Relaxed surfaces of BeS (P63mc)

Miller indices refer to the conventional cell with roughly a = 3.4 Å, c = 11.3 Å. A slab's termination, or an adsorbate's site, needn't be the most stable one. Unless it was free, the lattice is the bulk crystal's, which may come from another functional.

A (11-20) slab (24 Be and 24 S atoms), relaxed in r2SCAN:
48
Lattice="5.9555 0 0 0 11.2812 0 0 0 22.196" pbc="T T F"
S 2.923 2.108 6.694
S 4.97 4.9 6.746
S 3.033 7.749 6.694
S 0.986 10.541 6.746
Be 2.733 0.164 7.164
Be 4.66 2.97 7.206
Be 3.223 5.805 7.164
Be 1.295 8.61 7.206
Be 1.997 2.787 8.445
Be 3.959 8.428 8.445
S 0 2.075 8.518
S 1.974 4.907 8.512
Be 5.94 5.596 8.459
S 0 7.716 8.518
S 3.982 10.548 8.512
Be 0.015 11.237 8.459
S 2.972 2.081 10.22
S 4.964 4.909 10.232
S 2.984 7.722 10.22
S 0.991 10.549 10.232
Be 4.965 2.785 10.262
Be 2.973 5.612 10.254
Be 0.991 8.425 10.262
Be 2.983 11.252 10.254
Be 1.987 2.785 11.934
Be 5.951 5.612 11.942
Be 3.968 8.425 11.934
Be 0.005 11.252 11.942
S 5.95 2.081 11.976
S 1.987 4.909 11.964
S 0.006 7.722 11.976
S 3.969 10.549 11.964
S 2.978 2.075 13.678
S 4.952 4.907 13.684
Be 2.963 5.596 13.737
S 2.977 7.716 13.678
S 1.004 10.548 13.684
Be 2.993 11.237 13.737
Be 4.974 2.787 13.751
Be 0.981 8.428 13.751
Be 5.711 0.164 15.032
Be 1.683 2.97 14.99
Be 0.245 5.805 15.032
Be 4.273 8.61 14.99
S 5.901 2.108 15.502
S 1.992 4.9 15.45
S 0.055 7.749 15.502
S 3.963 10.541 15.45

A (21-30) slab (40 Be and 40 S atoms), relaxed in r2SCAN:
80
Lattice="9.0971 0 0 0 11.2812 0 0 0 24.4796" pbc="T T F"
S 0.647 10.552 6.733
S 2.563 2.111 7.067
S 2.681 7.76 7.087
Be 0.904 8.661 7.246
Be 2.274 0.171 7.485
S 4.557 4.899 7.505
Be 2.778 5.823 7.582
S 6.465 10.563 7.838
Be 4.168 2.955 7.9
Be 8.396 0.033 8.186
S 8.409 2.106 8.193
S 8.435 7.725 8.238
Be 6.612 8.684 8.346
Be 1.226 2.7 8.585
S 1.289 4.894 8.644
Be 8.581 5.765 8.713
Be 3.248 8.448 8.986
S 3.256 10.556 9.051
S 5.211 2.077 9.424
Be 5.189 5.59 9.365
S 5.193 7.717 9.431
Be 5.234 11.244 9.353
Be 7.22 2.736 9.714
S 7.141 4.895 9.799
Be 0.027 8.477 10.238
S 9.092 10.558 10.161
S 1.945 2.081 10.537
S 1.961 7.721 10.542
Be 1.964 5.61 10.577
Be 1.937 11.257 10.563
Be 3.893 2.777 10.926
S 3.91 4.907 10.924
Be 5.829 8.435 11.337
S 5.846 10.55 11.29
S 7.8 2.075 11.659
Be 7.788 5.608 11.704
S 7.794 7.719 11.673
Be 7.804 11.25 11.663
Be 0.648 2.776 12.033
S 0.647 4.902 12.045
Be 2.601 8.416 12.446
S 2.602 10.543 12.434
S 4.552 2.078 12.806
Be 4.543 5.609 12.817
S 4.547 7.716 12.821
Be 4.558 11.248 12.775
Be 6.517 2.795 13.142
S 6.5 4.909 13.19
Be 8.453 8.417 13.554
S 8.436 10.548 13.556
S 1.288 2.081 13.937
Be 1.312 5.616 13.917
S 1.304 7.722 13.943
Be 1.285 11.25 13.902
Be 3.222 2.836 14.242
S 3.254 4.917 14.318
S 5.205 10.536 14.68
Be 5.126 8.377 14.765
S 7.154 2.076 15.049
Be 7.112 5.603 15.127
S 7.136 7.717 15.055
Be 7.157 11.231 15.115
S 9.09 4.916 15.428
Be 0.001 2.807 15.494
Be 3.765 0.124 15.766
S 1.96 10.535 15.835
Be 2.023 8.341 15.894
Be 5.734 3.043 16.133
S 3.911 2.084 16.242
Be 3.95 5.674 16.294
S 3.937 7.747 16.287
S 5.881 4.922 16.641
Be 8.178 8.596 16.58
Be 0.471 0.183 16.898
Be 0.975 5.812 16.995
S 7.789 10.539 16.974
Be 2.345 3.02 17.234
S 0.568 2.119 17.393
S 0.686 7.751 17.413
S 2.602 4.911 17.747

A (10-10) slab (16 Be and 16 S atoms), relaxed in r2SCAN:
32
Lattice="3.4384 0 0 0 11.2812 0 0 0 25.511" pbc="T T F"
S 0 2.45 6.612
Be 0 4.335 7.163
Be 1.719 2.582 7.707
S 1.719 5.23 7.694
S 0 10.642 8.743
Be 0 8.779 9.282
Be 1.719 0.006 9.727
S 1.719 2.142 9.734
Be 1.719 5.698 9.737
S 1.719 7.822 9.838
Be 0 2.861 10.696
S 0 4.999 10.721
S 1.719 10.645 11.8
Be 1.719 8.548 11.865
S 0 2.17 12.702
Be 0 5.695 12.733
Be 0 0.055 12.778
S 0 7.811 12.809
Be 1.719 2.907 13.646
S 1.719 5.005 13.711
Be 0 8.502 14.815
S 0 10.639 14.79
S 1.719 2.181 15.673
Be 1.719 0.058 15.774
Be 1.719 5.646 15.784
S 1.719 7.782 15.777
Be 0 3.139 16.229
S 0 5.002 16.768
Be 1.719 8.222 17.804
S 1.719 10.871 17.817
Be 0 9.975 18.348
S 0 8.09 18.899
